Relaxed structures: Pm-3m KMnF3(100) on Fm-3m NaBr(100)

1 cell of KMnF3(100) on 2 of NaBr(100), with [01-1] along [001]; the film is strained by +0.3% and +0.3% in the plane and +0.0% along its normal. The learned potential PET-MAD placed the film on the substrate, for up to three pairs of terminations. DFT then relaxed up to 6 Å on each side of the interface, with the rest of the substrate held and the rest of the film rigid, and the same atoms of each slab alone.

The interface (14 Br, 30 F, 10 K, 10 Mn and 14 Na atoms), relaxed in r2SCAN+rVV10:
78
Lattice="4.165 4.165 0 -4.165 4.165 0 0 0 51.84" pbc="T T F"
Br -2.081 6.242 6.806
Br 2.084 6.242 6.806
Na -4.162 4.162 6.936
Na 0.003 4.162 6.936
Na -2.074 2.085 9.797
Br 0 4.162 9.835
Na -2.074 6.25 9.797
Br 0 8.327 9.835
Na 0 0 12.767
Br -2.083 2.083 12.767
Br 2.083 2.083 12.767
Na 0 4.165 12.767
Br 0 0 15.712
Na -2.082 2.082 15.712
Na 2.083 2.083 15.712
Br 0 4.165 15.712
Na 0 0 18.657
Br -2.082 2.082 18.657
Br 2.083 2.083 18.657
Na 0 4.165 18.657
Na -2.081 2.082 21.503
Na -2.08 6.247 21.503
Br -4.162 4.164 21.634
Br 0.003 4.164 21.635
Br -2.074 2.078 24.375
Br -2.072 6.241 24.375
Na -4.156 4.16 25.033
Na 0.011 4.158 25.027
Mn -2.071 2.073 26.955
F 0.015 2.531 26.98
F -2.525 4.154 26.985
F 2.549 4.163 26.981
F 0.007 5.789 26.986
Mn -2.072 6.238 26.955
F -2.068 2.073 29.018
F -2.072 6.242 29.017
K -4.154 4.154 29.092
K 0.012 4.156 29.092
Mn -2.07 2.072 31.099
F 0.014 2.054 31.108
F -2.052 4.154 31.106
F 2.078 4.156 31.109
Mn -2.07 6.237 31.099
F 0.012 6.254 31.106
F -2.07 2.073 33.172
K -4.152 4.155 33.172
K 0.013 4.155 33.172
F -2.07 6.238 33.172
Mn -2.07 2.073 35.249
F 0.013 2.073 35.249
F -2.07 4.155 35.249
F 2.095 4.155 35.249
Mn -2.07 6.238 35.249
F 0.013 6.238 35.249
F -2.07 2.073 37.326
K -4.152 4.155 37.326
K 0.013 4.155 37.326
F -2.07 6.238 37.326
Mn -2.07 2.073 39.403
F 0.013 2.073 39.403
F -2.07 4.155 39.403
F 2.095 4.155 39.403
Mn -2.07 6.238 39.403
F 0.013 6.238 39.403
K -4.154 4.154 41.318
K 0.011 4.153 41.32
F -2.07 2.072 41.376
F -2.071 6.235 41.376
F 0.011 2.07 43.309
F -2.073 4.155 43.309
F 2.093 4.155 43.307
F 0.01 6.235 43.308
Mn -2.073 6.236 43.365
Mn 2.092 6.237 43.365
K 0.014 4.154 45.09
K 0.01 8.317 45.09
F -2.072 6.239 45.31
F 2.089 6.234 45.31

The strained slab of Pm-3m KMnF3(100) alone (30 F, 10 K and 10 Mn atoms), relaxed in r2SCAN+rVV10:
50
Lattice="4.165 4.165 0 -4.165 4.165 0 0 0 32" pbc="T T F"
Mn -2.068 2.073 6.735
F 0.01 2.074 6.742
F -2.07 4.16 6.742
F 2.098 4.151 6.741
Mn -2.068 6.238 6.735
F 0.019 6.236 6.741
F -2.068 2.072 8.776
K -4.149 4.156 8.755
K 0.016 4.155 8.755
F -2.067 6.239 8.776
Mn -2.067 2.073 10.848
F 0.015 2.075 10.847
F -2.069 4.155 10.848
F 2.098 4.156 10.848
Mn -2.067 6.238 10.848
F 0.015 6.237 10.848
F -2.066 2.073 12.915
K -4.148 4.155 12.915
K 0.017 4.155 12.915
F -2.066 6.238 12.915
Mn -2.066 2.073 14.992
F 0.017 2.073 14.992
F -2.066 4.155 14.992
F 2.099 4.155 14.992
Mn -2.066 6.238 14.992
F 0.017 6.238 14.992
F -2.066 2.073 17.069
K -4.148 4.155 17.069
K 0.017 4.155 17.069
F -2.066 6.238 17.069
Mn -2.066 2.073 19.145
F 0.017 2.073 19.145
F -2.066 4.155 19.145
F 2.099 4.155 19.145
Mn -2.066 6.238 19.145
F 0.017 6.238 19.145
F -2.066 2.072 21.118
K -4.15 4.154 21.061
K 0.015 4.154 21.063
F -2.067 6.235 21.118
F 2.097 4.155 23.05
Mn -2.069 2.072 23.108
F 0.015 2.07 23.051
F -2.069 4.155 23.052
Mn -2.069 6.237 23.108
F 0.014 6.236 23.05
K -4.151 4.152 24.832
K 0.018 4.154 24.833
F -2.068 6.239 25.053
F 2.093 6.234 25.053

The interface (14 Br, 30 F, 10 K, 10 Mn and 14 Na atoms), relaxed in r2SCAN+rVV10:
78
Lattice="4.165 4.165 0 -4.165 4.165 0 0 0 51.84" pbc="T T F"
Br -2.081 6.242 6.686
Br 2.084 6.242 6.686
Na -4.162 4.162 6.816
Na 0.003 4.162 6.816
Na -2.074 2.085 9.677
Br 0 4.162 9.714
Na -2.074 6.25 9.677
Br 0 8.327 9.714
Na 0 0 12.647
Br -2.083 2.083 12.647
Br 2.083 2.083 12.647
Na 0 4.165 12.647
Br 0 0 15.592
Na -2.082 2.082 15.592
Na 2.083 2.083 15.592
Br 0 4.165 15.592
Na 0 0 18.537
Br -2.082 2.082 18.537
Br 2.083 2.083 18.537
Na 0 4.165 18.537
Na -2.081 2.082 21.433
Na -2.081 6.247 21.432
Br -4.163 4.165 21.501
Br 0.002 4.165 21.501
Br -2.082 2.083 24.314
Br -2.077 6.248 24.314
Na -4.161 4.168 24.571
Na 0.004 4.163 24.57
F 0.005 0.016 26.947
F 0.007 4.152 26.947
K -2.064 2.086 27.336
K 2.085 2.088 27.335
Mn -4.156 4.169 29.023
Mn 0.009 4.17 29.023
F 0.01 2.086 29.128
F -2.074 4.169 29.116
F 2.093 4.169 29.118
F 0.01 6.25 29.106
F -4.155 4.16 31.113
F 0.009 4.177 31.113
K -2.076 2.087 31.162
K -2.072 6.253 31.161
F 0.009 2.087 33.192
Mn -4.156 4.17 33.192
F -2.074 4.17 33.192
Mn 0.009 4.17 33.192
F 2.091 4.17 33.192
F 0.009 6.252 33.192
K -2.074 2.087 35.269
F -4.156 4.17 35.269
F 0.009 4.17 35.269
K -2.074 6.252 35.269
F 0.009 2.087 37.346
Mn -4.156 4.17 37.346
F -2.074 4.17 37.346
Mn 0.009 4.17 37.346
F 2.091 4.17 37.346
F 0.009 6.252 37.346
K -2.074 2.087 39.423
F -4.156 4.17 39.423
F 0.009 4.17 39.423
K -2.074 6.252 39.423
F 0.009 2.088 41.39
Mn -4.158 4.169 41.386
F -2.075 4.166 41.391
Mn 0.008 4.169 41.387
F 2.09 4.171 41.392
F 0.003 6.253 41.389
K -2.075 2.094 43.426
F -4.159 4.167 43.357
F 0.004 4.169 43.357
K -2.073 6.252 43.429
Mn 0.002 0.007 45.312
Mn 0.003 4.172 45.312
F 0.003 2.102 45.364
F -2.091 4.171 45.364
F 2.098 4.171 45.361
F 0.002 6.242 45.365

The strained slab of Pm-3m KMnF3(100) alone (30 F, 10 K and 10 Mn atoms), relaxed in r2SCAN+rVV10:
50
Lattice="4.165 4.165 0 -4.165 4.165 0 0 0 32" pbc="T T F"
F 0.006 4.17 6.694
F 4.159 4.167 6.694
K -2.079 2.085 6.956
K 2.087 2.091 6.956
Mn 0.003 0.004 8.74
Mn 0.003 4.169 8.74
F 0.004 2.087 8.817
F -2.079 4.17 8.814
F 2.085 4.17 8.823
F 0.003 6.252 8.82
F -4.157 4.171 10.815
F 0.003 4.169 10.815
K -2.076 2.086 10.866
K -2.077 6.25 10.866
F 0.009 2.087 12.867
Mn -4.156 4.17 12.867
F -2.074 4.17 12.867
Mn 0.009 4.17 12.867
F 2.091 4.17 12.867
F 0.009 6.252 12.867
K -2.074 2.087 14.944
F -4.156 4.17 14.944
F 0.009 4.17 14.944
K -2.074 6.252 14.944
F 0.009 2.087 17.02
Mn -4.156 4.17 17.02
F -2.074 4.17 17.02
Mn 0.009 4.17 17.02
F 2.091 4.17 17.02
F 0.009 6.252 17.02
K -2.074 2.087 19.097
F -4.156 4.17 19.097
F 0.009 4.17 19.097
K -2.074 6.252 19.097
F 0.008 2.088 21.064
Mn -4.158 4.169 21.061
F -2.075 4.166 21.065
Mn 0.007 4.169 21.061
F 2.09 4.171 21.066
F 0.003 6.253 21.064
F -4.159 4.167 23.031
F 0.004 4.169 23.032
K -2.075 2.094 23.1
K -2.074 6.252 23.103
Mn 0.002 0.007 24.987
F 0.002 2.102 25.039
F -2.091 4.171 25.038
Mn 0.003 4.172 24.987
F 2.097 4.171 25.036
F 0.002 6.242 25.039
